Relaxed point defects in TiSnO4 (Pbcn)

Each is one defect in a periodic cell, named by the atoms that it adds and removes. Nearby atoms may have rearranged, and its site needn't be the most stable one. Unless it was free, the lattice is the bulk crystal's, which may come from another functional.

One O vacancy (O63Sn16Ti16, charge +2), loosely relaxed in r2SCAN:
95
Lattice="0 0 -9.8978 9.0888 0 -4.9489 0 -11.8141 0" pbc="T T T"
Ti 8.914 -11.217 -13.74
Sn 8.981 -7.812 -13.713
O 5.626 -9.594 -12.776
O 5.766 -3.704 -12.784
O 5.766 -6.528 -12.745
O 5.689 -0.624 -12.708
O 8.138 -11.061 -12.012
O 7.923 -8.116 -11.972
O 7.9 -5.276 -12.027
O 8.086 -2.177 -11.963
Sn 6.839 -9.749 -11.126
Ti 2.29 -6.701 -11.13
Ti 6.851 -6.677 -11.128
Sn 4.531 -3.872 -11.121
Ti 4.537 -0.799 -11.096
O 1.064 -11.194 -10.251
O 5.638 -11.185 -10.261
O 1.266 -8.147 -10.251
O 5.813 -8.112 -10.336
O 1.182 -5.306 -10.267
O 5.753 -5.293 -10.292
O 1.016 -2.211 -10.322
O 5.571 -2.226 -10.317
O 3.493 -9.624 -9.46
O 8.053 -9.584 -9.455
O 3.355 -6.517 -9.521
O 7.907 -6.52 -9.526
O 3.283 -3.695 -9.472
O 7.849 -3.68 -9.491
O 3.477 -0.621 -9.506
O 8.023 -0.599 -9.543
Ti 4.571 -11.024 -8.655
Ti 9.059 -10.991 -8.674
Sn 4.521 -7.97 -8.69
Ti 2.265 -5.121 -8.664
Ti 6.82 -5.09 -8.68
Sn 2.271 -2.038 -8.655
Sn 6.817 -2.033 -8.676
O 5.784 -3.687 -7.862
O 5.561 -9.586 -7.846
O 1.174 -6.558 -7.815
O 5.707 -6.528 -7.832
O 1.255 -3.685 -7.839
O 1.07 -0.574 -7.835
O 5.64 -0.609 -7.786
O 3.332 -5.327 -7.05
O 7.871 -5.286 -7.07
O 3.462 -11.183 -7.025
O 8.036 -11.189 -7.038
O 3.198 -8.214 -7.045
O 7.842 -8.109 -6.984
O 3.521 -2.193 -6.999
O 8.077 -2.222 -7.029
Sn 6.828 -9.747 -6.204
Ti 2.24 -6.71 -6.189
Ti 6.737 -6.669 -6.24
Sn 0.002 -3.861 -6.196
Sn 4.518 -3.861 -6.215
Sn 9.083 -3.886 -6.192
Ti 0.042 -0.785 -6.184
Ti 4.571 -0.788 -6.172
Sn 2.443 -9.801 -5.958
O 1.24 -8.196 -5.396
O 5.807 -8.122 -5.357
O 1.044 -2.196 -5.385
O 5.554 -2.221 -5.364
O 1.102 -11.163 -5.33
O 5.647 -11.16 -5.313
O 1.179 -5.318 -5.331
O 5.691 -5.282 -5.334
O 3.325 -6.579 -4.582
O 7.855 -6.433 -4.65
O 7.942 -0.674 -4.628
O 3.502 -0.594 -4.554
O 8.143 -9.58 -4.476
O 3.285 -3.714 -4.545
O 7.824 -3.691 -4.54
O 3.59 -9.589 -4.37
Sn 0.003 -7.942 -3.7
Sn 4.576 -7.933 -3.664
Ti 2.266 -5.135 -3.714
Ti 6.777 -5.101 -3.724
Sn 2.314 -2.056 -3.73
Sn 6.785 -2.101 -3.694
Ti 4.653 -11.066 -3.644
O 1.033 -9.599 -2.899
O 1.261 -3.698 -2.9
O 1.106 -0.618 -2.88
O 1.195 -6.536 -2.835
O 3.496 -11.205 -2.082
O 3.353 -5.306 -2.103
O 3.537 -2.211 -2.056
O 3.307 -8.127 -2.011
Ti 0.066 -0.835 -1.347
Sn 2.277 -9.788 -1.241

One O vacancy (O63Sn16Ti16, charge +1, atomic moments summing to 0.7 μB), loosely relaxed in r2SCAN:
95
Lattice="0 0 -9.8978 9.0888 0 -4.9489 0 -11.8141 0" pbc="T T T"
Ti 8.955 -11.189 -13.698
Sn 9.027 -7.865 -13.666
Sn 6.786 -2.095 -13.587
O 5.585 -9.598 -12.796
O 5.752 -6.546 -12.751
O 5.773 -3.714 -12.786
O 5.66 -0.612 -12.738
O 8.122 -11.077 -11.993
O 7.893 -8.123 -11.958
O 7.896 -5.287 -12.018
O 8.073 -2.191 -11.953
Sn 2.274 -9.78 -11.132
Sn 6.819 -9.751 -11.139
Ti 2.291 -6.689 -11.131
Ti 6.836 -6.679 -11.13
Sn 4.535 -3.865 -11.125
Ti 4.548 -0.783 -11.117
O 5.637 -11.186 -10.278
O 1.265 -8.137 -10.269
O 5.802 -8.116 -10.333
O 1.189 -5.3 -10.264
O 5.748 -5.291 -10.285
O 1.018 -2.208 -10.312
O 5.573 -2.22 -10.327
O 1.074 -11.189 -10.242
O 3.498 -9.616 -9.452
O 8.061 -9.587 -9.468
O 3.361 -6.513 -9.526
O 7.899 -6.524 -9.524
O 3.289 -3.69 -9.477
O 7.848 -3.687 -9.489
O 3.479 -0.624 -9.522
O 8.012 -0.611 -9.527
Ti 9.063 -10.995 -8.677
Sn 4.534 -7.96 -8.681
Ti 2.277 -5.116 -8.656
Ti 6.826 -5.101 -8.673
Sn 2.278 -2.037 -8.655
Sn 6.818 -2.047 -8.675
Ti 4.569 -11.032 -8.645
O 5.791 -3.693 -7.858
O 5.575 -9.591 -7.85
O 1.185 -6.538 -7.806
O 5.728 -6.526 -7.819
O 1.249 -3.681 -7.85
O 1.079 -0.593 -7.81
O 5.651 -0.623 -7.798
O 7.884 -5.286 -7.06
O 3.504 -11.219 -7.047
O 8.031 -11.198 -7.025
O 3.28 -8.115 -7.023
O 7.846 -8.118 -6.986
O 3.339 -5.287 -7.048
O 3.528 -2.202 -7.001
O 8.077 -2.224 -7.016
Sn 6.826 -9.757 -6.195
Ti 2.258 -6.705 -6.182
Ti 6.768 -6.678 -6.222
Sn -0.001 -3.86 -6.202
Sn 4.532 -3.857 -6.201
Sn 9.087 -3.878 -6.179
Ti 0.042 -0.786 -6.163
Ti 4.575 -0.789 -6.182
Sn 2.309 -9.786 -6.143
O 1.24 -8.113 -5.359
O 5.81 -8.125 -5.363
O 1.038 -2.211 -5.375
O 5.574 -2.23 -5.368
O 1.099 -11.226 -5.28
O 5.65 -11.18 -5.318
O 1.189 -5.282 -5.325
O 5.711 -5.29 -5.334
O 3.342 -6.54 -4.571
O 7.876 -6.479 -4.616
O 7.971 -0.661 -4.59
O 3.493 -0.62 -4.568
O 3.536 -9.605 -4.508
O 8.124 -9.594 -4.481
O 3.299 -3.703 -4.529
O 7.828 -3.702 -4.528
Ti 4.578 -11.043 -3.695
Sn 4.542 -7.956 -3.703
Sn 0.004 -7.939 -3.695
Ti 2.261 -5.124 -3.716
Ti 6.786 -5.126 -3.72
Sn 2.304 -2.057 -3.721
O 1.022 -9.599 -2.887
O 1.26 -3.691 -2.888
O 1.103 -0.625 -2.858
O 1.192 -6.523 -2.831
O 3.477 -11.196 -2.096
O 3.353 -5.296 -2.099
O 3.538 -2.207 -2.056
O 3.294 -8.129 -2.036
Ti 0.054 -0.824 -1.328

One Ti vacancy (O64Sn16Ti15, charge -4), loosely relaxed in r2SCAN:
95
Lattice="0 0 -9.8978 9.0888 0 -4.9489 0 -11.8141 0" pbc="T T T"
Ti 6.875 -5.156 -13.607
Sn 6.8 -2.078 -13.585
O 5.532 -9.581 -12.783
O 5.785 -3.724 -12.794
O 5.747 -6.536 -12.737
O 5.602 -0.631 -12.748
O 7.907 -5.259 -11.97
O 7.945 -11.164 -11.948
O 7.838 -8.104 -11.917
O 8.032 -2.217 -11.941
Ti 9.087 -0.605 -11.392
Sn 6.832 -9.771 -11.126
Ti 6.848 -6.69 -11.128
Sn 4.545 -3.86 -11.137
Ti 4.544 -0.779 -11.136
O 1.251 -8.104 -10.355
O 1.145 -11.165 -10.326
O 5.603 -11.191 -10.266
O 5.798 -8.107 -10.307
O 1.183 -5.26 -10.303
O 5.739 -5.286 -10.267
O 1.057 -2.217 -10.332
O 5.567 -2.218 -10.308
O 3.558 -9.582 -9.488
O 8.055 -9.599 -9.455
O 3.343 -6.535 -9.536
O 7.906 -6.53 -9.51
O 3.305 -3.724 -9.48
O 7.836 -3.708 -9.468
O 3.488 -0.631 -9.525
O 8.012 -0.624 -9.534
Ti 4.531 -11.029 -8.656
Sn 0.003 -8.208 -8.661
Ti 2.216 -5.156 -8.666
Sn 2.289 -2.078 -8.688
Sn 4.551 -7.945 -8.649
Ti 6.821 -5.119 -8.644
Sn 6.872 -2.026 -8.647
O 1.238 -3.736 -7.861
O 5.568 -9.598 -7.828
O 1.161 -9.536 -7.806
O 1.185 -6.562 -7.824
O 5.738 -6.507 -7.798
O 5.799 -3.695 -7.848
O 1.171 -0.758 -7.772
O 5.619 -0.63 -7.801
O 8 -11.175 -7.059
O 3.339 -5.28 -7.06
O 3.489 -11.205 -7.042
O 3.353 -8.067 -6.966
O 7.826 -8.079 -7.028
O 7.9 -5.262 -7.037
O 3.55 -2.248 -7.016
O 8.073 -2.193 -7.009
Sn 2.257 -9.772 -6.205
Sn 6.833 -9.772 -6.171
Ti 2.245 -6.7 -6.215
Ti 6.844 -6.7 -6.161
Sn 4.546 -3.877 -6.188
Sn 0.013 -3.774 -6.169
Sn 9.077 -3.775 -6.206
Ti 4.544 -0.804 -6.188
O 5.738 -8.067 -5.406
O 1.017 -2.194 -5.366
O 5.541 -2.247 -5.36
O 1.089 -11.175 -5.317
O 5.601 -11.205 -5.332
O 1.264 -8.079 -5.346
O 1.189 -5.262 -5.338
O 5.752 -5.28 -5.316
O 7.932 -9.536 -4.571
O 7.905 -6.563 -4.55
O 3.352 -6.507 -4.578
O 7.919 -0.757 -4.603
O 3.471 -0.63 -4.575
O 3.522 -9.599 -4.546
O 3.292 -3.696 -4.529
O 7.852 -3.736 -4.516
Ti 0.002 -11.145 -3.712
Ti 4.56 -11.029 -3.718
Sn 0.002 -8.002 -3.713
Sn 4.536 -7.945 -3.725
Ti 2.27 -5.12 -3.731
Sn 2.218 -2.027 -3.728
O 1.035 -9.6 -2.919
O 1.185 -6.529 -2.865
O 1.255 -3.709 -2.906
O 1.079 -0.625 -2.842
O 3.487 -11.19 -2.108
O 3.293 -8.107 -2.067
O 3.352 -5.287 -2.108
O 3.523 -2.218 -2.068
Sn 2.258 -9.769 -1.247
Ti 2.243 -6.691 -1.247
Ti 0.002 -0.605 -0.983

One Ti vacancy (O64Sn16Ti15, charge -3, atomic moments summing to 0.8 μB), loosely relaxed in r2SCAN:
95
Lattice="0 0 -9.8978 9.0888 0 -4.9489 0 -11.8141 0" pbc="T T T"
Ti 6.866 -5.15 -13.608
Sn 6.799 -2.081 -13.586
O 5.557 -9.583 -12.789
O 5.786 -3.725 -12.794
O 5.749 -6.535 -12.738
O 5.617 -0.625 -12.739
O 8.001 -11.117 -11.954
O 7.907 -5.26 -11.974
O 7.847 -8.105 -11.932
O 8.037 -2.21 -11.944
Sn 6.833 -9.77 -11.119
Ti 6.846 -6.685 -11.127
Sn 4.545 -3.86 -11.138
Ti 4.543 -0.783 -11.136
O 5.601 -11.186 -10.268
O 1.085 -11.117 -10.311
O 1.245 -8.104 -10.338
O 5.799 -8.108 -10.316
O 1.183 -5.26 -10.3
O 5.739 -5.289 -10.268
O 1.053 -2.211 -10.329
O 5.563 -2.217 -10.306
O 3.533 -9.582 -9.482
O 8.057 -9.6 -9.453
O 3.342 -6.535 -9.535
O 7.904 -6.533 -9.511
O 3.304 -3.724 -9.481
O 7.837 -3.708 -9.469
O 3.472 -0.623 -9.533
O 8.011 -0.619 -9.543
Ti 4.521 -11.035 -8.662
Sn 0.001 -8.116 -8.661
Sn 4.548 -7.949 -8.661
Ti 2.224 -5.149 -8.668
Sn 2.289 -2.08 -8.689
Sn 6.872 -2.022 -8.651
Ti 6.819 -5.115 -8.648
O 1.243 -3.737 -7.857
O 5.559 -9.597 -7.843
O 1.142 -9.534 -7.812
O 1.185 -6.564 -7.822
O 5.738 -6.521 -7.794
O 5.801 -3.698 -7.846
O 1.176 -0.749 -7.774
O 5.611 -0.626 -7.805
O 7.991 -11.18 -7.061
O 3.343 -5.295 -7.06
O 3.482 -11.199 -7.041
O 3.32 -8.099 -6.987
O 7.831 -8.098 -7.015
O 7.902 -5.273 -7.037
O 3.548 -2.248 -7.018
O 8.072 -2.191 -7.008
Ti 0.017 -0.618 -6.44
Sn 2.275 -9.779 -6.173
Sn 6.82 -9.783 -6.2
Ti 2.244 -6.694 -6.202
Ti 6.847 -6.696 -6.174
Sn 4.546 -3.88 -6.188
Sn 0.012 -3.776 -6.171
Sn 9.077 -3.777 -6.207
Ti 4.544 -0.811 -6.188
Ti 9.072 -0.619 -5.935
O 1.26 -8.096 -5.361
O 5.775 -8.103 -5.385
O 1.017 -2.189 -5.369
O 5.54 -2.247 -5.359
O 1.099 -11.177 -5.318
O 5.606 -11.201 -5.334
O 1.188 -5.272 -5.34
O 5.747 -5.295 -5.317
O 7.906 -6.564 -4.554
O 3.352 -6.521 -4.582
O 7.913 -0.752 -4.6
O 3.477 -0.626 -4.571
O 3.532 -9.596 -4.53
O 7.96 -9.562 -4.548
O 3.288 -3.698 -4.532
O 7.847 -3.738 -4.52
Ti 0.001 -11.143 -3.713
Ti 4.57 -11.037 -3.712
Sn 0.001 -8.001 -3.713
Sn 4.543 -7.949 -3.712
Ti 2.272 -5.116 -3.729
Sn 2.218 -2.022 -3.725
O 1.033 -9.599 -2.922
O 1.187 -6.534 -2.866
O 1.253 -3.709 -2.908
O 1.078 -0.619 -2.833
O 3.487 -11.186 -2.106
O 3.291 -8.109 -2.058
O 3.351 -5.289 -2.108
O 3.526 -2.218 -2.07
Sn 2.254 -9.769 -1.254
Ti 2.244 -6.685 -1.249

One Sn vacancy (O64Sn15Ti16, charge -4), loosely relaxed in r2SCAN:
95
Lattice="0 0 -9.8978 9.0888 0 -4.9489 0 -11.8141 0" pbc="T T T"
Ti 6.875 -5.164 -13.628
Sn 6.822 -2.071 -13.595
O 5.559 -9.624 -12.788
O 5.773 -6.537 -12.753
O 5.784 -3.675 -12.793
O 5.631 -0.629 -12.746
O 8.015 -11.174 -11.985
O 7.899 -5.249 -11.971
O 8.055 -2.212 -11.93
O 7.809 -8.177 -11.802
Ti 6.934 -6.774 -11.188
Sn 6.8 -9.772 -11.096
Sn 4.547 -3.883 -11.138
Ti 4.545 -0.812 -11.138
O 1.281 -8.177 -10.473
O 1.077 -11.174 -10.292
O 5.619 -11.213 -10.269
O 5.756 -8.126 -10.278
O 5.727 -5.281 -10.261
O 1.193 -5.248 -10.305
O 1.036 -2.212 -10.346
O 5.57 -2.209 -10.32
O 3.531 -9.625 -9.486
O 3.317 -6.537 -9.523
O 7.908 -6.536 -9.507
O 3.306 -3.674 -9.484
O 7.84 -3.693 -9.47
O 3.46 -0.629 -9.53
O 8.013 -0.64 -9.539
O 8.054 -9.643 -9.437
Ti 4.52 -11.032 -8.658
Ti -0.001 -10.735 -8.667
Sn 4.526 -7.934 -8.657
Ti 6.761 -5.166 -8.686
Sn 2.267 -2.068 -8.681
Sn 6.842 -2.059 -8.663
Ti 2.216 -5.162 -8.646
O 1.132 -9.691 -7.794
O 5.549 -9.615 -7.84
O 5.726 -6.512 -7.801
O 1.238 -3.669 -7.846
O 5.794 -3.683 -7.847
O 1.079 -0.661 -7.824
O 5.617 -0.644 -7.812
O 1.217 -6.389 -7.738
O 7.99 -11.21 -7.063
O 3.368 -5.263 -7.056
O 7.897 -5.258 -7.075
O 3.482 -11.209 -7.039
O 3.306 -8.104 -6.996
O 7.825 -8.12 -7.037
O 3.519 -2.216 -7.004
O 8.062 -2.195 -6.997
Ti 2.197 -6.663 -6.251
Ti 0.037 -0.742 -6.287
Sn 2.282 -9.752 -6.171
Sn 6.811 -9.752 -6.202
Sn 4.546 -3.867 -6.188
Sn 0.007 -3.84 -6.163
Sn 9.082 -3.84 -6.215
Ti 4.545 -0.806 -6.189
Ti 6.894 -6.663 -6.127
Ti 9.051 -0.741 -6.09
O 5.783 -8.104 -5.383
O 1.029 -2.195 -5.38
O 5.572 -2.216 -5.375
O 1.1 -11.21 -5.316
O 5.608 -11.21 -5.339
O 1.265 -8.12 -5.342
O 1.193 -5.258 -5.305
O 5.724 -5.263 -5.323
O 7.957 -9.691 -4.584
O 3.365 -6.512 -4.578
O 7.875 -6.39 -4.64
O 8.011 -0.667 -4.554
O 3.474 -0.643 -4.567
O 3.542 -9.615 -4.536
O 3.296 -3.683 -4.531
O 7.853 -3.671 -4.532
Ti 0.001 -11.098 -3.714
Ti 4.572 -11.033 -3.72
Sn 0 -7.988 -3.715
Sn 4.564 -7.934 -3.722
Ti 2.328 -5.166 -3.692
Sn 2.251 -2.059 -3.714
O 1.036 -9.643 -2.942
O 1.183 -6.535 -2.873
O 1.252 -3.693 -2.908
O 1.078 -0.64 -2.839
O 3.472 -11.212 -2.109
O 3.335 -8.126 -2.1
O 3.364 -5.282 -2.118
O 3.522 -2.21 -2.058
Sn 2.29 -9.771 -1.283
Ti 2.155 -6.774 -1.19

One Sn vacancy (O64Sn15Ti16, charge -3, atomic moments summing to 0.8 μB), loosely relaxed in r2SCAN:
95
Lattice="0 0 -9.8978 9.0888 0 -4.9489 0 -11.8141 0" pbc="T T T"
Ti 9.086 -10.76 -13.615
Ti 6.88 -5.152 -13.636
Sn 6.823 -2.066 -13.596
O 5.562 -9.621 -12.788
O 5.782 -6.548 -12.752
O 5.787 -3.677 -12.79
O 5.634 -0.628 -12.744
O 8.019 -11.17 -11.988
O 7.896 -5.251 -11.969
O 8.061 -2.208 -11.933
O 7.812 -8.178 -11.82
Ti 6.931 -6.768 -11.174
Sn 6.795 -9.778 -11.095
Sn 4.545 -3.877 -11.139
Ti 4.545 -0.811 -11.138
O 1.283 -8.174 -10.448
O 1.071 -11.168 -10.289
O 5.617 -11.215 -10.268
O 5.759 -8.125 -10.284
O 1.195 -5.251 -10.309
O 5.714 -5.299 -10.26
O 1.034 -2.208 -10.344
O 5.569 -2.212 -10.319
O 3.528 -9.621 -9.486
O 3.309 -6.549 -9.525
O 7.908 -6.536 -9.507
O 3.304 -3.677 -9.487
O 7.83 -3.698 -9.475
O 3.456 -0.628 -9.532
O 8.014 -0.634 -9.538
O 8.055 -9.637 -9.445
Ti 4.517 -11.039 -8.66
Sn 4.535 -7.942 -8.655
Ti 6.768 -5.161 -8.672
Sn 2.268 -2.066 -8.681
Sn 6.839 -2.055 -8.665
Ti 2.208 -5.145 -8.64
O 5.546 -9.615 -7.85
O 1.143 -9.703 -7.801
O 5.726 -6.514 -7.802
O 1.235 -3.667 -7.845
O 5.796 -3.685 -7.847
O 1.079 -0.651 -7.824
O 5.616 -0.64 -7.81
O 1.214 -6.394 -7.746
O 7.99 -11.202 -7.06
O 3.366 -5.266 -7.06
O 7.898 -5.263 -7.07
O 3.478 -11.204 -7.038
O 3.304 -8.109 -6.999
O 7.828 -8.121 -7.03
O 3.52 -2.216 -7.006
O 8.063 -2.195 -7.001
Ti 0.035 -0.743 -6.276
Sn 2.295 -9.752 -6.153
Sn 6.797 -9.751 -6.221
Ti 2.206 -6.668 -6.249
Sn 4.546 -3.869 -6.189
Sn 0.005 -3.837 -6.161
Sn 9.085 -3.836 -6.216
Ti 4.544 -0.805 -6.188
Ti 6.885 -6.668 -6.129
Ti 9.056 -0.744 -6.099
O 5.786 -8.108 -5.38
O 1.027 -2.195 -5.377
O 5.571 -2.215 -5.374
O 1.1 -11.202 -5.317
O 5.611 -11.204 -5.339
O 1.264 -8.121 -5.349
O 1.193 -5.264 -5.311
O 5.724 -5.266 -5.32
O 7.951 -9.697 -4.576
O 3.364 -6.514 -4.577
O 7.877 -6.393 -4.635
O 8.01 -0.652 -4.556
O 3.474 -0.64 -4.567
O 3.545 -9.613 -4.525
O 3.295 -3.684 -4.532
O 7.855 -3.668 -4.533
Ti 0.001 -11.092 -3.713
Ti 4.575 -11.038 -3.717
Sn -0.001 -7.989 -3.717
Sn 4.559 -7.939 -3.721
Ti 2.324 -5.16 -3.705
Sn 2.251 -2.055 -3.713
O 1.034 -9.634 -2.931
O 1.181 -6.537 -2.873
O 1.258 -3.697 -2.906
O 1.076 -0.634 -2.84
O 3.473 -11.215 -2.109
O 3.331 -8.122 -2.092
O 3.374 -5.296 -2.12
O 3.522 -2.212 -2.059
Sn 2.297 -9.777 -1.283
Ti 2.161 -6.761 -1.209

One interstitial O atom (O65Sn16Ti16, charge -2), loosely relaxed in r2SCAN:
97
Lattice="0 0 -9.8978 9.0888 0 -4.9489 0 -11.8141 0" pbc="T T T"
Ti 9.056 -11.069 -13.598
O 5.79 -3.723 -12.802
O 5.567 -0.686 -12.784
O 5.551 -9.612 -12.749
O 5.722 -6.523 -12.732
O 7.992 -11.219 -11.983
O 7.791 -8.1 -12.014
O 7.897 -5.299 -11.995
O 8.068 -2.238 -11.963
Ti 2.273 -6.687 -11.123
Ti 6.834 -6.72 -11.145
Sn 4.551 -3.879 -11.139
Sn 9.079 -3.86 -11.147
Ti 4.416 -0.845 -11.106
Sn 6.844 -9.794 -11.039
O 5.441 -11.236 -10.549
O 1.27 -8.124 -10.299
O 5.827 -8.119 -10.271
O 1.194 -5.285 -10.269
O 5.74 -5.308 -10.27
O 5.551 -2.257 -10.335
O 1.031 -2.218 -10.309
O 1.098 -11.216 -10.237
O 8.541 -9.38 -9.888
O 3.605 -9.624 -9.509
O 3.356 -6.51 -9.526
O 7.922 -6.53 -9.522
O 3.292 -3.695 -9.483
O 7.845 -3.737 -9.473
O 8.044 -0.787 -9.533
O 3.498 -0.64 -9.497
O 6.837 -10.489 -8.949
Ti 4.905 -10.975 -8.702
Ti 8.709 -10.922 -8.708
Sn 4.501 -7.957 -8.651
Ti 6.821 -5.17 -8.669
Sn 6.808 -2.121 -8.657
Sn 2.281 -2.029 -8.655
Sn 0.023 -7.964 -8.645
Ti 2.273 -5.098 -8.648
O 1.247 -3.691 -7.858
O 5.79 -3.739 -7.852
O 1.005 -9.605 -7.808
O 1.188 -6.498 -7.791
O 5.732 -6.54 -7.792
O 5.624 -0.708 -7.802
O 1.083 -0.629 -7.792
O 5.303 -9.49 -7.519
O 3.485 -11.216 -7.069
O 3.377 -5.25 -7.056
O 3.222 -8.087 -7.038
O 7.804 -8.137 -7.036
O 7.903 -5.302 -7.045
O 3.51 -2.232 -7
O 8.046 -2.249 -6.975
O 8 -11.201 -6.913
Sn 2.271 -9.802 -6.168
Ti 2.308 -6.67 -6.182
Ti 6.832 -6.702 -6.186
Sn 4.565 -3.833 -6.171
Ti 0.043 -0.783 -6.155
Ti 4.475 -0.742 -6.204
Sn 6.788 -9.759 -6.125
O 1.06 -2.261 -5.407
O 5.57 -2.22 -5.376
O 1.061 -11.252 -5.307
O 5.622 -11.22 -5.299
O 1.441 -8.05 -5.291
O 5.828 -8.083 -5.295
O 1.203 -5.266 -5.319
O 5.754 -5.287 -5.329
O 3.406 -6.468 -4.556
O 7.919 -6.53 -4.578
O 3.44 -0.636 -4.598
O 3.549 -9.611 -4.536
O 8.079 -9.599 -4.515
O 3.301 -3.675 -4.517
O 7.846 -3.717 -4.516
O 8.019 -0.639 -4.542
Ti 4.575 -11.062 -3.664
Sn 4.531 -7.97 -3.694
Sn 0.086 -7.924 -3.695
Ti 2.302 -5.086 -3.724
Ti 6.817 -5.139 -3.713
Sn 6.811 -2.054 -3.717
Sn 2.225 -2.015 -3.722
O 1.236 -3.696 -2.9
O 0.989 -0.635 -2.871
O 0.922 -9.625 -2.846
O 1.204 -6.489 -2.826
O 3.352 -11.254 -2.173
O 3.266 -8.127 -2.059
O 3.355 -5.293 -2.088
O 3.463 -2.272 -2.081
Ti 0.04 -0.779 -1.284
Sn 2.265 -9.801 -1.238
Sn 0 -3.858 -1.231

One interstitial O atom (O65Sn16Ti16, charge -1, atomic moments summing to 0.9 μB), loosely relaxed in r2SCAN:
97
Lattice="0 0 -9.8978 9.0888 0 -4.9489 0 -11.8141 0" pbc="T T T"
Ti 9.077 -11.057 -13.602
O 5.548 -9.609 -12.779
O 5.793 -3.719 -12.795
O 5.559 -0.689 -12.793
O 5.735 -6.532 -12.729
O 7.991 -11.212 -11.973
O 7.819 -8.113 -11.988
O 7.902 -5.302 -11.994
O 8.069 -2.225 -11.959
Sn 2.275 -9.795 -11.132
Sn 6.822 -9.778 -11.102
Ti 2.286 -6.684 -11.114
Ti 6.845 -6.714 -11.137
Sn 4.557 -3.89 -11.134
Sn 9.08 -3.864 -11.142
Ti 4.417 -0.871 -11.137
O 5.403 -11.22 -10.573
O 1.274 -8.123 -10.299
O 5.827 -8.134 -10.281
O 1.2 -5.283 -10.262
O 5.745 -5.315 -10.266
O 1.03 -2.209 -10.309
O 5.551 -2.247 -10.337
O 1.093 -11.207 -10.238
O 8.397 -9.382 -9.716
O 3.583 -9.617 -9.492
O 3.365 -6.506 -9.522
O 7.925 -6.526 -9.515
O 3.296 -3.691 -9.481
O 7.843 -3.729 -9.476
O 8.032 -0.748 -9.518
O 3.484 -0.638 -9.511
O 6.753 -10.67 -9.028
Ti 4.794 -11.018 -8.724
Ti 8.83 -10.938 -8.684
Sn 4.514 -7.951 -8.656
Ti 6.824 -5.168 -8.663
Sn 6.808 -2.123 -8.654
Sn 0.029 -7.954 -8.643
Ti 2.28 -5.096 -8.642
Sn 2.279 -2.034 -8.65
O 1.247 -3.69 -7.852
O 1.013 -9.606 -7.812
O 1.205 -6.509 -7.788
O 5.742 -6.543 -7.791
O 5.788 -3.736 -7.85
O 5.598 -0.722 -7.812
O 1.09 -0.622 -7.778
O 5.46 -9.509 -7.648
O 3.506 -11.187 -7.08
O 3.376 -5.261 -7.051
O 3.273 -8.105 -7.016
O 7.833 -8.129 -7.003
O 7.904 -5.298 -7.041
O 3.502 -2.228 -6.993
O 8.05 -2.235 -6.974
O 8.013 -11.167 -6.943
Sn 2.282 -9.796 -6.175
Ti 2.306 -6.683 -6.178
Ti 6.837 -6.698 -6.183
Sn 4.562 -3.839 -6.174
Ti 0.031 -0.783 -6.168
Ti 4.488 -0.752 -6.201
Sn 6.801 -9.75 -6.09
O 1.037 -2.246 -5.396
O 5.567 -2.214 -5.379
O 1.047 -11.217 -5.302
O 5.622 -11.215 -5.307
O 1.385 -8.073 -5.323
O 5.809 -8.092 -5.316
O 1.207 -5.273 -5.319
O 5.75 -5.288 -5.323
O 3.388 -6.483 -4.555
O 7.915 -6.532 -4.569
O 3.427 -0.628 -4.609
O 3.54 -9.609 -4.534
O 8.081 -9.594 -4.492
O 3.296 -3.67 -4.523
O 7.846 -3.71 -4.516
O 8.019 -0.626 -4.546
Ti 4.553 -11.061 -3.674
Sn 4.531 -7.961 -3.698
Sn 0.095 -7.902 -3.669
Ti 2.303 -5.078 -3.723
Ti 6.814 -5.137 -3.712
Sn 6.811 -2.054 -3.721
Sn 2.217 -2.014 -3.727
O 0.968 -9.617 -2.852
O 1.232 -3.69 -2.9
O 0.996 -0.616 -2.866
O 1.21 -6.475 -2.816
O 3.349 -11.258 -2.176
O 3.276 -8.124 -2.054
O 3.362 -5.291 -2.092
O 3.456 -2.278 -2.086
Ti 0.028 -0.785 -1.267
Sn 0.003 -3.86 -1.227
